Relaxed structures: CoTa on amorphous Al2O3

The learned potential PET-MAD made the oxide and the electrode by melting and quenching. DFT then relaxed the atoms toward forces of 0.1 eV/Å.

A periodic stack of oxide and electrode (Al58Co42O87Ta41), relaxed in r2SCAN:
228
Lattice="10.5 0 0 0 10.5 0 0 0 26.3215" pbc="T T T"
O 7.304 8.297 0.204
Al 9.744 3.158 0.426
O 6.547 5.843 0.819
Al 10.342 6.255 0.853
O 8.868 1.668 1.058
O 1.529 6.166 1.095
O 1.037 3.008 1.193
O 6.308 3.204 1.259
O 3.735 4.315 1.297
O 4.189 1.411 1.371
Al 7.064 1.564 1.351
O 9.615 4.727 1.413
O 2.131 9.189 1.5
Al 9.68 0.122 1.563
Al 4.608 10.114 1.654
O 6.358 10.431 1.686
O 5.208 8.181 1.811
Al 7.034 8.811 1.881
Al 4.694 2.979 1.994
O 10.213 7.667 1.956
Al 2.552 5.286 2.195
O 0.612 0.731 2.322
Al 1.461 7.845 2.405
Al 6.703 5.778 2.604
O 8.569 9.631 2.697
Al 1.142 2.503 2.929
O 7.473 7.36 2.891
O 2.81 6.882 3.018
Al 2.042 10.387 3.064
O 7.403 1.721 3.219
Al 9.359 4.465 3.154
O 7.624 4.447 3.303
O 3.847 9.979 3.268
O 5.18 5.792 3.442
Al 4.437 7.398 3.368
Al 9.131 7.709 3.357
O 1.933 4.225 3.471
O 10.104 2.989 3.75
O 5.114 3.11 3.675
O 9.697 6.007 3.825
O 1.195 9.038 3.88
O 2.166 1.456 3.989
Al 7.827 0.237 4.084
Al 6.886 3.11 4.282
Al 4.594 4.388 4.845
O 6.357 10.188 4.76
O 9.483 0.336 4.878
Al 4.661 9.903 4.899
O 4.569 8.115 5.002
O 9.527 8.099 5.04
Al 9.783 2.043 5.271
Al 2.067 4.652 5.298
Al 0.102 9.453 5.274
O 3.502 5.713 5.429
O 8.105 2.553 5.571
O 3.267 3.332 5.611
O 6.174 4.263 5.595
Al 9.85 6.383 5.552
Al 2.566 1.727 5.762
O 3.391 0.088 5.991
O 0.699 5.412 5.965
O 0.814 2.276 6.138
Al 4.122 7.05 6.381
O 8.394 6.051 6.457
O 0.876 9.524 6.803
Al 6.859 5.236 6.918
O 5.495 6.407 7.289
O 2.972 7.864 7.434
Al 2.511 9.687 7.484
Ta 7.835 2.405 7.617
Ta 0.474 2.643 8.171
Ta 9.207 6.286 8.397
Co 10.378 8.604 8.543
Co 9.217 0.894 8.661
Co 2.802 1.93 8.861
Co 7.595 4.276 8.919
Co 2.097 4.361 8.934
Ta 5.335 2.843 8.998
Ta 2.002 6.798 9.015
Co 4.216 0.067 9.142
Ta 5.438 5.864 9.338
Ta 7.779 8.489 9.33
Ta 6.751 0.578 9.579
Co 10.231 4.628 9.709
Ta 0.961 0.439 10.073
Ta 8.866 2.611 10.507
Co 9.287 10.028 10.584
Co 1.181 2.861 10.704
Ta 3.625 4.114 10.797
Ta 10.254 7.489 10.796
Ta 7.945 5.715 10.938
Co 3.589 6.589 10.934
Co 5.825 7.55 10.939
Co 6.291 3.863 11.01
Ta 3.815 1.339 11.115
Co 1.509 5.398 11.1
Ta 3.135 9.001 11.089
Co 5.606 9.749 11.236
Co 7.964 8.282 11.702
Co 6.188 1.737 11.772
Co 1.991 0.521 12.334
Ta 10.202 4.742 12.445
Ta 7.825 0.253 12.527
Co 10.103 1.621 12.466
Ta 5.617 5.726 12.63
Ta 0.119 9.558 12.766
Ta 1.807 7.098 12.969
Co 4.241 7.828 13.001
Ta 1.854 2.958 13.113
Co 3.233 5.11 13.082
Ta 7.861 3.445 13.242
Co 8.167 6.53 13.271
Ta 4.79 3.032 13.365
Co 6.434 8.271 13.471
Ta 4.866 10.438 13.478
Co 8.617 8.869 13.934
Co 2.497 9.36 13.967
Co 10.233 7.09 14.179
Co 3.124 1.296 14.399
Co 6.666 1.714 14.418
Co 0.92 0.74 14.515
Co 10.263 3.099 14.508
Co 8.999 5.147 14.913
Ta 9.074 0.804 15.089
Ta 1.172 5.141 15.1
Co 6.59 6.252 15.054
Co 6.79 10.018 15.241
Co 3.351 3.631 15.291
Ta 3.906 5.989 15.377
Co 0.136 9.043 15.444
Ta 4.957 8.422 15.626
Ta 6.049 4.024 15.686
Co 1.963 7.556 15.735
Co 8.313 3.053 15.863
Ta 8.021 7.907 16.025
Ta 4.737 1.513 16.143
Ta 1.475 2.358 16.299
Ta 2.591 9.993 16.345
Co 10.208 6.649 16.66
Co 10.299 4.059 16.778
Co 7.037 1.343 16.887
Co 0.318 0.354 17.012
Ta 8.197 5.185 17.258
Co 8.686 9.986 17.278
Co 1.81 5.772 17.616
Ta 3.669 4.07 17.764
Ta 5.803 6.382 17.805
Ta 6.287 9.735 17.756
Ta 9.19 2.071 17.932
Ta 0.535 8.532 17.926
Ta 3.436 7.686 18.01
Ta 6.422 3.432 18.44
Al 8.566 7.563 18.601
Al 10.455 4.684 19.013
O 2.89 3.038 19.232
O 8.281 1.77 19.783
Al 2.549 5.587 19.814
O 9.923 8.06 19.752
O 6.341 9.743 19.786
O 6.028 6.789 19.939
O 3.88 8.167 19.929
O 0.115 3.137 20.023
O 6.321 3.763 20.322
Al 7.034 0.716 20.548
Al 1.793 2.47 20.497
O 0.692 0.887 20.736
Al 5.575 5.266 20.713
O 9.951 5.427 20.691
Al 5.625 8.391 20.688
O 1.809 6.86 20.78
Al 9.563 1.475 20.991
O 3.834 5.213 20.983
Al 0.105 7.015 20.997
O 8.469 0.111 21.546
O 5.787 1.203 21.601
Al 3.08 7.894 21.572
O 2.843 1.44 21.687
O 1.688 3.95 21.83
Al 10.391 4.082 21.791
O 7.076 8.158 22.015
Al 1.612 0.262 22.053
O 1.84 9.04 22.113
O 4.601 8.833 22.154
O 9.642 2.567 22.343
Al 4.389 1.705 22.417
O 6.07 5.531 22.503
Al 3.064 4.802 22.642
Al 8.073 9.442 22.742
O 0.014 7.19 22.79
O 4.34 3.432 22.889
O 3.223 6.689 22.938
Al 6.509 7.048 23.282
Al 5.899 4.028 23.41
O 9.729 4.666 23.436
O 0.688 0.083 23.548
O 7.16 2.861 23.537
Al 0.682 8.74 23.495
Al 5.158 9.525 23.678
O 6.815 10.129 23.774
O 4.404 0.666 23.946
O 9.31 8.986 23.935
Al 9.024 3.046 23.987
Al 9.5 6.276 23.967
Al 7.086 1.264 24.349
O 7.867 6.775 24.298
O 8.795 1.26 24.493
O 2.64 4.996 24.542
O 5.471 7.925 24.51
Al 2.951 6.788 24.665
O 1.917 8.306 24.882
Al 10.335 0.62 25.012
O 5.551 4.415 25.115
O 0.158 2.59 25.227
Al 8.777 8.374 25.543
O 3.386 2.692 25.583
O 9.917 6.909 25.623
O 8.409 3.784 25.674
Al 4.447 1.215 25.752
Al 3.855 4.535 25.779
O 1.535 0.582 25.883
O 6.233 1.399 25.863
Al 1.738 2.326 26.037
O 4.063 6.475 26.026
Al 2.337 9.546 26.129
O 4.08 9.934 26.202
Al 6.853 4.305 26.301
Al 5.665 7.3 26.312
O 9.717 9.821 26.292

A periodic stack of oxide and electrode (Al58Co42O87Ta41), relaxed in r2SCAN:
228
Lattice="10.5 0 0 0 10.5 0 0 0 26.7105" pbc="T T T"
O 6.513 4.235 0.238
Al 3.145 6.524 0.242
O 9.312 5.25 0.291
Al 0.635 1.117 0.434
O 2.989 4.797 0.412
O 6.739 6.732 0.432
Al 6.077 2.536 0.549
O 4.303 2.09 0.641
O 2.044 0.009 0.9
Al 3.866 0.341 0.888
Al 2.954 3.209 0.917
O 1.333 6.776 1.146
Al 7.736 5.467 1.219
Al 5.95 8.24 1.219
Al 1.406 8.594 1.183
O 10.055 8.899 1.382
Al 10.417 5.903 1.539
O 4.326 7.312 1.528
O 5.241 10.058 1.704
O 10.426 1.776 1.902
O 6.456 2.076 2.209
O 8.964 6.687 2.29
O 2.538 3.007 2.614
O 8.326 10.358 2.59
O 0.427 4.734 2.731
O 6.879 8.2 2.705
Al 6.578 0.331 2.769
O 7.497 4.764 2.807
O 2.169 8.587 2.841
Al 8.725 8.562 2.783
Al 0.766 3.019 2.875
Al 3.48 7.323 3.114
Al 9.514 1.028 3.401
Al 6.854 3.32 3.612
O 2.88 5.743 3.596
Al 3.264 4.03 3.936
O 8.181 2.129 4.002
Al 8.258 6.066 3.953
O 4.991 3.534 4.145
O 0.271 2.112 4.254
Al 1.285 9.001 4.321
O 10.414 10.109 4.321
O 6.192 10.19 4.337
Al 0.979 5.604 4.398
O 8.715 7.898 4.452
O 4.444 7.994 4.462
Al 6.281 8.266 4.457
O 9.683 5.442 4.834
O 6.619 6.437 4.788
O 1.772 4.073 5.022
O 1.125 7.339 4.968
O 7.391 4.027 5.403
O 2.349 9.727 5.523
O 3.39 2.011 5.742
Al 8.127 2.364 5.815
Al 0.812 2.754 5.777
Al 4.941 2.779 5.813
Al 3.669 8.599 5.931
Al 6.627 0.007 6.095
O 8.534 0.574 6.072
O 6.357 1.786 6.082
O 6.921 8.729 6.13
Al 6.544 5.358 6.216
Al 8.512 8.037 6.248
Al 10.175 10.486 6.168
O 9.672 3.205 6.384
Al 9.457 4.979 6.587
O 4.62 9.944 6.585
Al 2.868 0.624 6.707
O 0.964 1.199 6.673
O 10.165 8.739 6.71
O 5.155 4.311 6.781
O 0.591 5.655 6.944
O 8.177 6.317 6.876
Al 1.023 7.397 6.887
O 2.833 7.493 7.012
Ta 4.796 9.85 8.598
Ta 4.932 3.689 8.723
Co 6.215 1.38 8.814
Ta 1.073 1.611 8.892
Ta 0.981 4.962 8.882
Co 9.048 3.843 8.989
Ta 7.98 6.867 9.013
Ta 2.915 7.519 9.106
Co 3.638 1.487 9.194
Ta 10.184 9.207 9.209
Co 2.11 9.949 9.274
Co 9.08 1.359 9.463
Co 5.785 7.798 9.479
Ta 7.487 9.84 9.574
Co 3.798 5.439 9.779
Co 0.531 7.152 9.886
Co 2.633 3.386 10.094
Co 6.323 5.191 10.064
Ta 7.122 2.945 10.462
Co 0.287 3.295 10.553
Co 3.907 9.12 10.768
Ta 9.266 5.506 10.912
Co 2.66 0.769 11.343
Ta 5.2 0.935 11.265
Ta 10.486 0.652 11.427
Co 7.246 7.04 11.419
Ta 1.976 5.589 11.514
Ta 4.706 6.85 11.547
Ta 1.574 8.742 11.643
Co 6.164 9.167 11.608
Co 7.871 0.586 11.693
Co 9.013 2.683 11.837
Ta 4.479 3.688 11.923
Ta 8.972 8.699 11.911
Ta 1.759 2.882 12.6
Co 0.163 6.865 12.586
Ta 6.834 4.967 12.779
Co 6.865 2.423 13.168
Ta 9.741 4.386 13.308
Ta 4.026 9.106 13.332
Co 4.233 1.584 13.473
Ta 6.606 0.065 13.724
Co 8.499 6.519 13.707
Ta 1.806 0.393 13.839
Co 1.546 5.103 13.848
Co 2.176 7.487 13.847
Ta 6.426 7.721 13.767
Co 0.06 9.082 13.834
Ta 9.313 1.389 13.961
Ta 4.009 5.772 14.054
Co 5.405 3.714 14.444
Co 8.483 9.13 14.839
Co 3.104 3.379 14.957
Ta 0.001 6.65 15.155
Co 6.305 5.829 15.304
Co 3.992 10.274 15.333
Ta 0.603 3.387 15.417
Ta 7.837 3.771 15.568
Co 0.087 0.374 15.752
Ta 5.408 1.705 15.887
Co 4.108 7.611 15.887
Co 7.875 0.985 16.034
Ta 1.747 8.801 16.036
Co 2.254 5.688 16.088
Ta 6.261 9.237 16.233
Ta 2.269 1.365 16.553
Ta 8.096 6.905 16.634
Ta 4.669 4.604 16.786
Co 9.803 4.878 17.018
Ta 9.347 9.366 17.174
Ta 9.692 2.072 17.345
Co 5.607 6.992 17.521
Co 7.045 5.016 17.609
Co 0.419 7.183 17.614
Ta 3.871 9.764 17.706
Co 4.15 2.245 17.893
Ta 1.855 3.851 17.889
Co 6.056 0.526 18.034
Ta 2.808 6.83 18.113
Co 0.915 10.372 18.135
Ta 6.786 2.807 18.415
Co 7.206 8.946 18.485
Co 8.398 0.605 18.823
O 3.477 8.535 19.324
O 0.87 3.162 19.538
Al 0.086 1.468 19.973
Al 6.546 5.287 19.957
O 2.48 5.788 19.988
Al 5.121 8.009 20.125
O 6.865 8.151 20.206
O 1.051 10.317 20.225
O 6.351 3.439 20.289
Al 0.927 6.822 20.322
O 5.045 6.196 20.514
O 9.883 7.793 20.711
Al 2.685 9.545 20.712
O 9.21 0.54 20.81
Al 0.918 3.819 21.176
Al 3.697 5.203 21.221
Al 8.163 7.564 21.169
Al 10.062 9.525 21.193
O 4.549 9.205 21.343
O 1.938 8.035 21.351
O 7.606 5.892 21.495
O 2.607 3.724 21.632
O 7.004 1.11 21.731
O 10.34 2.503 21.709
O 0.46 5.47 21.694
Al 6.065 2.646 21.915
O 2.746 0.18 22.148
Al 8.673 1.881 22.105
O 8.342 8.878 22.325
O 4.909 4.127 22.364
O 4.717 1.624 22.733
O 7.647 3.32 22.66
Al 4.463 10.269 22.745
O 3.46 6.148 22.797
O 0.208 9.928 22.795
Al 7.428 10.265 22.798
Al 3.486 2.873 22.919
Al 2.63 7.657 22.901
Al 7.616 5.026 23.048
Al 1.475 0.563 23.266
Al 0.271 5.862 23.397
O 8.556 0.867 23.701
O 1.911 2.174 23.749
O 1.051 7.405 23.767
O 3.582 8.854 23.771
O 6.017 10.013 23.84
Al 4.506 5.241 23.915
O 9.088 5.552 23.937
Al 0.195 8.917 24.247
O 6.324 5.363 24.262
O 3.557 3.829 24.482
O 0.813 4.753 24.732
O 1.472 10.137 24.849
Al 1.931 3.415 25.03
Al 8.526 1.525 25.324
O 9.505 8.459 25.341
Al 2.987 9.358 25.312
O 9.211 3.033 25.403
Al 9.63 4.634 25.393
O 4.368 6.248 25.54
Al 6.087 10.315 25.583
O 6.809 1.429 26.002
Al 5.963 5.667 25.986
O 4.344 10.275 25.966
O 9.604 0.515 26.36
O 2.53 8.185 26.463
O 1.633 2.525 26.561
O 7.099 9.289 26.666
Al 8.968 9.352 26.685

A periodic stack of oxide and electrode (Al58Co42O87Ta41), relaxed in r2SCAN:
228
Lattice="10.5 0 0 0 10.5 0 0 0 26.5693" pbc="T T T"
O 0.983 5.01 0.016
O 4.67 2.595 0.198
O 3.952 5.474 0.205
O 10.161 7.521 0.25
Al 5.779 8.72 0.449
O 6.852 4.396 0.537
O 5.813 10.453 0.533
Al 5.158 4.286 0.71
O 7.454 8.147 0.805
O 0.381 1.814 0.944
Al 0.607 3.577 1.118
Al 2.382 5.592 1.053
O 4.251 8.342 1.247
Al 5.611 1.457 1.285
O 0.256 9.773 1.404
O 7.295 2.025 1.818
Al 7.897 3.759 1.751
O 2.235 3.924 1.851
O 9.659 4.12 1.979
O 1.657 6.887 2.041
Al 0.187 8.02 2.012
Al 0.563 0.722 2.418
O 4.87 4.292 2.542
O 4.428 1.66 2.647
O 9.253 7.028 2.612
Al 7.651 7.808 2.65
O 6.027 6.961 2.676
Al 7.985 0.802 2.914
Al 3.461 3.199 2.921
Al 4.495 7.863 2.889
O 7.769 9.56 2.895
O 2.046 0.698 3.243
O 7.649 4.73 3.228
O 9.646 1.168 3.449
Al 6.017 5.358 3.443
Al 9.429 5.423 3.44
Al 3.67 0.44 3.715
O 3.619 6.601 3.8
Al 1.827 6.874 3.851
O 0.741 8.378 3.862
O 4.322 9.272 3.993
O 0.695 5.494 4.085
O 6.95 0.832 4.311
O 2.733 3.204 4.52
O 7.406 7.78 4.625
Al 7.412 9.522 4.733
O 5.847 5.662 5.18
O 9.118 5.881 5.181
Al 0.085 9.177 5.338
O 8.998 9.926 5.327
O 4.293 0.887 5.36
Al 9.615 1.156 5.375
O 10.169 2.867 5.627
Al 3.886 6.208 5.612
O 2.109 6.817 5.744
Al 1.355 3.383 5.789
Al 0.285 6.174 5.772
O 0.651 0.288 5.882
Al 6.281 1.267 5.875
Al 3.822 2.678 5.936
O 5.6 2.876 5.873
Al 7.569 6.477 5.881
Al 4.449 9.46 5.878
O 6.245 9.839 6.146
O 3.89 4.575 6.345
O 8.107 1.825 6.43
O 4.511 7.683 6.417
O 0.021 7.854 6.536
Al 5.781 4.464 6.615
O 7.604 4.659 6.716
O 2.88 9.666 6.695
O 2.305 2.233 6.789
O 0.768 4.785 6.783
Al 9.018 3.537 6.957
Al 1.785 0.552 7.28
Ta 2.167 7.897 7.754
Ta 6.655 9.651 8.235
Ta 5.126 7.478 8.441
Ta 9.471 7.834 8.41
Ta 7.837 1.514 8.451
Co 3.766 9.664 8.604
Ta 7.421 5.608 8.741
Co 4.959 4.795 8.821
Ta 0.549 5.154 8.776
Co 5.458 1.071 9.223
Co 3.086 6.096 9.158
Co 8.972 9.978 9.222
Co 1.265 9.727 9.274
Co 0.966 7.287 9.755
Ta 0.037 1.191 9.906
Co 1.38 3.275 9.928
Ta 9.05 3.464 9.888
Co 3.72 3.192 10.18
Ta 6.282 3.254 10.255
Ta 3.025 0.724 10.442
Co 9.375 6.431 10.552
Ta 7.469 7.98 10.563
Co 5.323 9.447 10.573
Ta 3.049 8.239 10.721
Ta 5.113 6.071 11.001
Ta 7.555 0.477 11.136
Ta 10.213 9.08 11.242
Ta 2.407 5.169 11.375
Co 5.223 1.401 11.565
Co 10.315 4.599 11.702
Ta 7.598 5.215 11.903
Co 1.796 2.819 12.114
Co 0.838 6.814 12.146
Co 4.703 3.858 12.312
Co 1.425 0.512 12.401
Ta 9.798 2.182 12.55
Co 3.809 9.748 12.742
Co 8.198 9.375 12.824
Ta 5.998 8.018 12.862
Co 1.461 8.848 13.027
Ta 9.229 7.203 13.334
Co 5.993 10.488 13.254
Ta 3.687 1.718 13.386
Ta 6.753 2.724 13.45
Ta 3.091 7.103 13.53
Co 8.738 4.619 13.891
Ta 0.813 4.796 13.903
Co 8.014 0.843 14.225
Co 3.08 4.065 14.161
Ta 5.274 5.467 14.155
Ta 10.163 10.113 14.28
Co 1.283 2.025 14.431
Co 7.333 6.683 14.7
Co 0.808 7.509 14.922
Ta 2.564 10.091 14.963
Co 7.344 9.127 15.076
Ta 9.472 2.681 15.243
Co 5.245 3.288 15.329
Ta 5.011 8.209 15.363
Ta 5.542 0.674 15.552
Co 10.101 5.605 15.913
Ta 7.385 4.713 16.114
Ta 2.797 5.732 16.107
Co 9.121 7.903 16.064
Ta 3.251 2.3 16.235
Co 1.148 3.689 16.316
Co 7.287 2.265 16.362
Co 2.628 8.157 16.512
Co 0.441 9.424 16.599
Ta 8.536 0.135 16.694
Ta 0.816 1.175 16.812
Co 6.943 7.33 17.048
Co 5.155 5.247 17.132
Co 3.84 10.232 17.086
Ta 0.641 7.379 17.782
Ta 5.619 2.909 17.939
Co 8.979 6.136 17.9
Ta 6.197 9.541 17.892
Ta 9.379 3.684 17.977
Co 3.249 4.15 18.028
Ta 4.452 7.379 17.958
Co 0.951 5.032 18.147
Co 8.679 8.626 18.298
Al 6.894 5.533 18.822
O 9.142 2.922 19.669
O 1.16 7.817 19.817
O 5.693 2.409 19.944
O 1.969 4.919 19.888
O 3.967 7.556 19.926
O 5.708 9.992 19.893
Al 2.459 6.592 20.035
Al 8.93 6.721 20.266
O 8.545 8.44 20.486
O 1.065 2.241 20.575
O 7.41 5.773 20.607
Al 4.32 9.156 20.619
O 2.783 10.14 20.595
O 10.404 0.034 20.694
Al 6.341 0.939 20.706
Al 1.172 9.327 20.677
Al 9.821 1.812 20.817
O 8.051 0.878 21.062
O 3.387 2.679 21.128
Al 1.9 3.692 21.066
Al 2.386 1.235 21.231
Al 4.987 3.369 21.393
Al 8.887 9.86 21.357
O 4.904 5.151 21.514
O 9.869 6.536 21.882
O 2.518 6.596 21.863
O 6.724 3.346 22.085
Al 6.704 5.216 22.118
O 5.429 0.719 22.253
O 4.516 8.566 22.282
O 0.993 8.826 22.403
Al 4.3 6.632 22.461
Al 0.973 7.076 22.539
O 9.808 2.523 22.553
O 1.697 0.917 22.843
O 1.709 3.892 22.833
Al 8.2 3.033 23.033
O 6.128 6.635 23.051
O 9.212 10.014 23.116
O 4.626 3.273 23.364
O 8.208 4.817 23.353
Al 9.209 6.224 23.53
Al 5.631 1.868 23.612
Al 4.843 9.781 23.631
Al 0.495 10.19 23.575
Al 0.974 2.375 23.679
Al 3.174 4.101 23.898
O 7.398 1.743 24.077
O 3.692 5.833 24.071
O 0.385 6.418 24.127
O 6.612 9.44 24.107
Al 6.683 7.658 24.321
Al 8.06 0.064 24.37
O 4.566 0.836 24.582
O 8.393 7.381 24.658
O 3.818 8.753 24.75
O 0.108 1.258 24.754
O 2.425 2.851 24.959
O 0.885 9.374 25.11
Al 3.981 6.883 25.523
Al 3.465 1.616 25.747
O 5.672 7.405 25.714
Al 0.727 6.599 25.828
Al 2.496 9.156 25.812
O 8.902 10.073 25.852
O 2.312 7.316 26.112
Al 8.756 8.345 26.231
Al 0.307 0.302 26.285
O 2.453 0.331 26.404

A periodic stack of oxide and electrode (Al58Co42O87Ta41), relaxed in r2SCAN:
228
Lattice="10.5 0 0 0 10.5 0 0 0 27.9725" pbc="T T T"
Al 3.656 1.44 0.098
O 4.526 3.008 0.085
O 5.007 0.174 0.317
O 5.616 7.749 0.29
Al 9.247 5.461 0.408
Al 2.048 5.644 0.412
O 8.665 3.756 0.609
Al 4.393 9.045 0.551
Al 6.16 3.394 0.661
Al 6.699 0.205 0.785
Al 9.659 9.692 0.85
O 9.776 0.921 0.926
O 7.084 1.908 0.886
O 8.159 6.618 0.907
O 0.382 5.285 0.998
O 2.307 7.247 1.106
O 1.06 9.577 1.292
Al 1.16 1.016 1.497
O 5.782 4.999 1.488
Al 6.578 6.703 1.487
Al 8.876 2.256 1.658
O 3.048 1.438 1.883
O 2.579 4.69 1.922
O 0.375 2.646 2.162
O 3.893 9.115 2.237
O 6.54 9.882 2.345
O 9.305 8.982 2.413
Al 0.893 4.294 2.461
Al 4.25 4.895 2.478
Al 2.968 7.688 2.7
O 4.293 6.545 3.076
O 6.886 7.424 3.106
O 8.186 2.141 3.25
O 0.828 0.495 3.284
Al 7.794 9.024 3.322
Al 0.39 9.296 3.302
Al 3.666 2.046 3.411
Al 5.063 9.81 3.415
O 4.634 3.571 3.538
O 1.652 8.029 3.822
O 5.094 1.021 3.862
Al 0.499 2.105 4.001
O 0.036 4.179 3.998
Al 6.937 1.476 4.293
O 2.231 2.625 4.313
Al 5.601 7.069 4.305
O 7.676 10.328 4.582
O 5.001 8.634 4.659
O 9.895 9.114 4.798
O 2.446 5.586 5.029
O 5.941 5.526 5.111
Al 5.265 3.875 5.256
Al 1.615 7.035 5.379
O 10.254 1.475 5.493
O 6.58 2.735 5.526
Al 2.447 3.942 5.618
Al 10.118 4.71 5.635
Al 9.089 0.075 5.74
O 10.429 6.472 5.663
O 7.778 7.339 5.82
Al 9.39 7.86 5.956
O 8.465 4.467 6.244
O 3.959 3.554 6.281
O 0.88 3.695 6.447
Al 7.231 5.8 6.38
O 8.108 1.085 6.804
O 1.771 7.968 6.885
Al 7.719 2.827 7.013
Al 0.372 2.069 7.121
O 9.62 9.223 7.131
O 1.281 0.62 7.587
Al 0.974 9.402 7.703
O 6.26 5.724 7.792
Co 8.607 1.131 8.738
Ta 1.959 7.133 8.903
Co 9.872 3.068 9.04
Ta 8.912 9.154 9.139
Co 6.112 1.685 9.526
Co 7.711 3.305 9.52
Co 6.481 9.779 9.52
Ta 6.103 5.192 9.597
Ta 0.531 0.861 9.793
Co 0.226 5.131 9.768
Co 3.027 9.686 9.8
Co 0.774 8.772 9.924
Co 9.328 7.008 10.075
Ta 3.795 2.67 10.151
Co 2.603 5.228 10.165
Co 1.367 3.097 10.361
Ta 4.416 7.664 10.478
Co 8.062 5.279 10.933
Ta 8.12 0.618 11.148
Ta 4.904 0.089 11.221
Co 4.42 4.619 11.426
Ta 7.136 8.32 11.424
Co 2.522 1.177 11.619
Ta 9.645 3.429 11.581
Co 9.726 9.058 11.615
Ta 6.504 2.92 11.669
Ta 0.795 6.67 11.698
Ta 2.213 9.109 12.11
Co 3.266 6.566 12.226
Co 8.891 6.778 12.488
Ta 1.913 4.142 12.598
Ta 0.268 0.708 12.666
Ta 6.097 5.8 12.684
Ta 4.121 2.541 13.042
Ta 4.884 8.338 13.31
Co 8.065 4.516 13.357
Co 3.695 0.058 13.524
Ta 6.174 0.502 13.735
Ta 8.52 1.991 13.675
Co 8.345 9.888 13.655
Ta 10.365 8.388 13.934
Co 4.097 5.141 13.982
Co 2.061 1.743 14.146
Ta 10.247 5.403 14.161
Co 0.175 2.991 14.271
Ta 7.604 7.378 14.444
Ta 2.25 6.922 14.478
Ta 6.228 3.323 14.729
Co 10.247 0.301 15.077
Ta 2.028 9.83 15.283
Ta 2.577 4.051 15.498
Ta 4.207 1.409 15.745
Co 8.585 3.457 15.75
Co 4.352 9.299 15.686
Ta 5.01 6.689 15.77
Co 6.551 9.329 15.788
Co 7.189 5.302 15.933
Co 8.864 9.056 15.974
Ta 7.933 1.005 16.225
Co 9.441 6.633 16.18
Co 0.106 4.248 16.348
Ta 1.075 1.795 16.551
Co 4.821 4.287 16.613
Co 0.425 8.376 16.56
Co 1.222 6.169 16.734
Co 2.769 7.956 16.999
Co 7.429 7.416 17.127
Co 10.088 0.042 17.617
Co 3.171 10.467 17.734
Ta 6.685 3.059 17.766
Ta 5.717 0.456 18.041
Co 9.517 2.622 17.964
Ta 8.901 5.011 18.008
Ta 3.309 5.685 17.985
Co 7.628 9.506 18.046
Ta 3.468 2.554 18.102
Ta 4.929 8.398 18.071
Co 1.397 3.876 18.152
Ta 6.178 5.863 18.376
Ta 1.321 9.247 18.62
Ta 8.442 0.972 19.171
Co 4.845 4.095 19.232
Ta 1.12 1.592 19.412
O 9.387 5.609 19.885
Al 0.352 4.405 20.13
O 0.661 8.31 20.496
Al 10.053 6.941 20.776
O 4.221 4.024 20.968
O 0.398 2.863 21.061
O 8.929 0.729 21.186
O 2.316 1.179 21.341
O 0.843 5.708 21.321
Al 3.061 2.81 21.52
O 6.564 5.922 21.54
O 8.696 7.961 21.657
Al 9.515 2.259 21.902
Al 4.989 5.197 21.944
Al 1.305 8.643 22.107
O 2.985 9.1 22.093
Al 8.924 9.721 22.1
O 8.511 3.606 22.154
Al 3.491 0.322 22.347
Al 7.204 7.322 22.428
O 3.813 6.409 22.463
Al 2.114 5.733 22.571
O 4.194 1.936 22.742
Al 7.421 4.736 22.652
O 2.369 3.931 22.783
O 0.035 9.608 22.907
O 5.888 8.28 23.088
O 5.865 4.106 23.181
O 1.328 7.248 23.224
Al 4.075 8.099 23.175
O 7.787 10.091 23.405
O 9.736 1.835 23.611
O 7.865 6.144 23.671
O 4.332 10.124 23.808
Al 5.314 2.581 23.947
Al 6.114 9.912 24.104
O 6.51 1.363 24.495
Al 2.627 3.764 24.517
O 10.274 5.072 24.542
Al 8.334 1.111 24.569
Al 10.19 3.261 24.657
O 2.397 5.511 24.666
Al 0.031 9.456 24.676
Al 0.877 6.525 24.871
O 3.45 7.983 24.854
O 10.013 7.72 25.001
O 1.351 2.722 25.201
O 4.238 3.437 25.151
Al 8.788 6.359 25.165
O 1.51 10.143 25.292
O 9.159 10.263 25.5
Al 3.717 9.671 25.607
O 8.813 2.649 25.665
O 5.606 9.219 25.76
Al 3.275 6.527 25.916
O 5.055 6.163 26.04
O 7.69 7.571 26.023
Al 1.858 1.192 26.069
O 3.6 0.908 26.184
Al 5.99 7.609 26.456
O 8.947 5.306 26.619
O 1.563 6.933 26.604
Al 8.681 8.916 26.59
Al 4.723 4.318 26.66
Al 8.183 3.728 26.84
O 6.482 3.978 26.948
O 3.19 5.118 27.179
O 3.149 8.969 27.283
O 10.196 8.633 27.475
O 1.781 1.44 27.79
Al 1.489 8.403 27.862
O 7.937 9.736 27.966
